Relaxed crystal structures

Gd3BiO6 (R-3), relaxed in r2SCAN:
{"group": "R-3", "cell": {"a": 5.992, "c": 29.925}, "sites": [["Gd", "6c", 0, 0, 0.069], ["Gd", "6c", 0, 0, 0.1797], ["Bi", "6c", 0, 0, 0.3207], ["Gd", "6c", 0, 0, 0.4303], ["O", "18f", 0.9594, 0.7116, 0.3723], ["O", "18f", -0.0041, 0.2901, 0.1245]]}

Gd3BiO6 (C2/m), relaxed in r2SCAN:
{"group": "C2/m", "cell": {"a": 20.64, "b": 3.589, "c": 24.548, "beta": 101.97}, "sites": [["Bi", "4i", 0.5715, 0, 0.0702], ["Gd", "4i", 0.3179, 0, 0.3248], ["Gd", "4i", 0.0635, 0, 0.569], ["Gd", "4i", 0.808, 0, 0.8138], ["Gd", "4i", 0.5108, 0, 0.1917], ["Gd", "4i", 0.2545, 0, 0.4365], ["Gd", "4i", 0.0014, 0, 0.6822], ["Bi", "4i", 0.7512, 0, 0.9341], ["Bi", "4i", 0.9104, 0, 0.0716], ["Gd", "4i", 0.6582, 0, 0.3127], ["Gd", "4i", 0.4042, 0, 0.5611], ["Gd", "4i", 0.1499, 0, 0.8036], ["O", "4i", 0.0119, 0, 0.1239], ["O", "4i", 0.7615, 0, 0.3706], ["O", "4i", 0.5088, 0, 0.6158], ["O", "4i", 0.2556, 0, 0.8594], ["O", "4i", 0.7942, 0, 0.0275], ["O", "4i", 0.5478, 0, 0.2851], ["O", "4i", 0.2946, 0, 0.5295], ["O", "4i", 0.0393, 0, 0.7755], ["O", "4i", 0.6235, 0, 0.1914], ["O", "4i", 0.3675, 0, 0.429], ["O", "4i", 0.1142, 0, 0.6776], ["O", "4i", 0.8612, 0, 0.9226], ["O", "4i", 0.4419, 0, 0.0216], ["O", "4i", 0.2029, 0, 0.2801], ["O", "4i", 0.9463, 0, 0.5249], ["O", "4i", 0.6923, 0, 0.7701], ["O", "4i", 0.3844, 0, 0.1351], ["O", "4i", 0.1268, 0, 0.377]]}

Gd15BiO24 (R3), relaxed in r2SCAN:
{"group": "R3", "cell": {"a": 5.883, "c": 62.973}, "sites": [["Bi", "3a", "1/3", "2/3", 0.0102], ["Gd", "3a", "2/3", "1/3", 0.9884], ["Gd", "3a", 0, 0, 0.0473], ["Gd", "3a", "2/3", "1/3", 0.0433], ["Gd", "3a", "1/3", "2/3", 0.0796], ["Gd", "3a", "2/3", "1/3", 0.0941], ["Gd", "3a", 0, 0, 0.1196], ["Gd", "3a", "1/3", "2/3", 0.1331], ["Gd", "3a", "2/3", "1/3", 0.1608], ["Gd", "3a", 0, 0, 0.1728], ["Gd", "3a", "1/3", "2/3", 0.2007], ["Gd", "3a", "2/3", "1/3", 0.214], ["Gd", "3a", 0, 0, 0.24], ["Gd", "3a", "1/3", "2/3", 0.254], ["Gd", "3a", 0, 0, 0.2908], ["Gd", "3a", "2/3", "1/3", 0.2857], ["O", "9b", 0.3393, 0.3395, 0.0248], ["O", "9b", 0.958, 0.3114, 0.0662], ["O", "9b", 0.0437, 0.6622, 0.1062], ["O", "9b", 0.2917, 0.0036, 0.1459], ["O", "9b", 0.3751, 0.3313, 0.1866], ["O", "9b", 0.6234, 0.67, 0.2265], ["O", "9b", 0.7108, 0.0173, 0.2665], ["O", "9b", 0.3429, -0.0001, 0.3072]]}

Gd17BiO27 (P3), relaxed in r2SCAN:
{"group": "P3", "cell": {"a": 5.885, "c": 23.128}, "sites": [["Bi", "1b", "1/3", "2/3", 0.0162], ["Gd", "1a", 0, 0, 0.9844], ["Gd", "1c", "2/3", "1/3", 0.0988], ["Gd", "1a", 0, 0, 0.1323], ["Gd", "1b", "1/3", "2/3", 0.2076], ["Gd", "1c", "2/3", "1/3", 0.2427], ["Gd", "1a", 0, 0, 0.3179], ["Gd", "1b", "1/3", "2/3", 0.3522], ["Gd", "1c", "2/3", "1/3", 0.4281], ["Gd", "1a", 0, 0, 0.4623], ["Gd", "1b", "1/3", "2/3", 0.5384], ["Gd", "1c", "2/3", "1/3", 0.5724], ["Gd", "1a", 0, 0, 0.6484], ["Gd", "1b", "1/3", "2/3", 0.6828], ["Gd", "1c", "2/3", "1/3", 0.7572], ["Gd", "1a", 0, 0, 0.7932], ["Gd", "1b", "1/3", "2/3", 0.8687], ["Gd", "1c", "2/3", "1/3", 0.9007], ["O", "3d", 0.7134, 0.0021, 0.0598], ["O", "3d", 0.9564, 0.3325, 0.1702], ["O", "3d", 0.0431, 0.6672, 0.2799], ["O", "3d", 0.2911, 0.0004, 0.39], ["O", "3d", 0.3756, 0.3334, 0.5001], ["O", "3d", 0.6238, 0.6658, 0.6104], ["O", "3d", 0.7099, -0.0008, 0.7203], ["O", "3d", 0.9586, 0.3375, 0.8295], ["O", "3d", 0.0403, 0.6778, 0.9389]]}

Gd8Bi2O15 (P-3m1), relaxed in r2SCAN:
{"group": "P-3m1", "cell": {"a": 3.746, "c": 29.678}, "sites": [["Bi", "2d", "1/3", "2/3", 0.9468], ["Gd", "2d", "1/3", "2/3", 0.1537], ["Gd", "2d", "1/3", "2/3", 0.7467], ["Gd", "2d", "1/3", "2/3", 0.3514], ["Gd", "2d", "1/3", "2/3", 0.5491], ["O", "2d", "1/3", "2/3", 0.0266], ["O", "2d", "1/3", "2/3", 0.2324], ["O", "2d", "1/3", "2/3", 0.8253], ["O", "2d", "1/3", "2/3", 0.4301], ["O", "2d", "1/3", "2/3", 0.6278], ["O", "2c", 0, 0, 0.1053], ["O", "2c", 0, 0, 0.3023], ["O", "1b", 0, 0, 0.5]]}

Gd2O3 (P21/m), relaxed in BEEF-vdW:
{"group": "P2_1/m", "cell": {"a": 6.99, "b": 3.557, "c": 24.409, "beta": 97.12}, "sites": [["Gd", "2e", 0.017, 0.25, 0.196], ["Gd", "2e", 0.4546, 0.25, 0.8112], ["Gd", "2e", 0.5675, 0.25, 0.435], ["Gd", "2e", 0.6651, 0.25, 0.6941], ["Gd", "2e", 0.6696, 0.25, 0.0639], ["Gd", "2e", 0.8037, 0.25, 0.3106], ["Gd", "2e", 0.8628, 0.25, 0.9395], ["Gd", "2e", 0.8865, 0.25, 0.5472], ["O", "2e", 0.1306, 0.25, 0.3008], ["O", "2e", 0.1576, 0.25, 0.7571], ["O", "2e", 0.1872, 0.25, 0.9907], ["O", "2e", 0.3153, 0.25, 0.6433], ["O", "2e", 0.3335, 0.25, 0.4973], ["O", "2e", 0.5047, 0.25, 0.2605], ["O", "2e", 0.5313, 0.25, 0.9233], ["O", "2e", 0.6505, 0.25, 0.6004], ["O", "2e", 0.6912, 0.25, 0.1548], ["O", "2e", 0.783, 0.25, 0.809], ["O", "2e", 0.9158, 0.25, 0.4484], ["O", "2e", 1.006, 0.25, 0.0985]]}

Gd2O3 (Pbca), relaxed in HSE06:
{"group": "Pbca", "cell": {"a": 4.056, "b": 6.035, "c": 23.971}, "sites": [["Gd", "8c", 0.0392, 0.174, 0.0608], ["Gd", "8c", 0.0404, 0.7461, 0.1894], ["O", "8c", 0.097, 0.4673, 0.1247], ["O", "8c", -0.038, 0.1176, 0.2135], ["O", "8c", -0.0388, 0.8152, 0.0366]]}
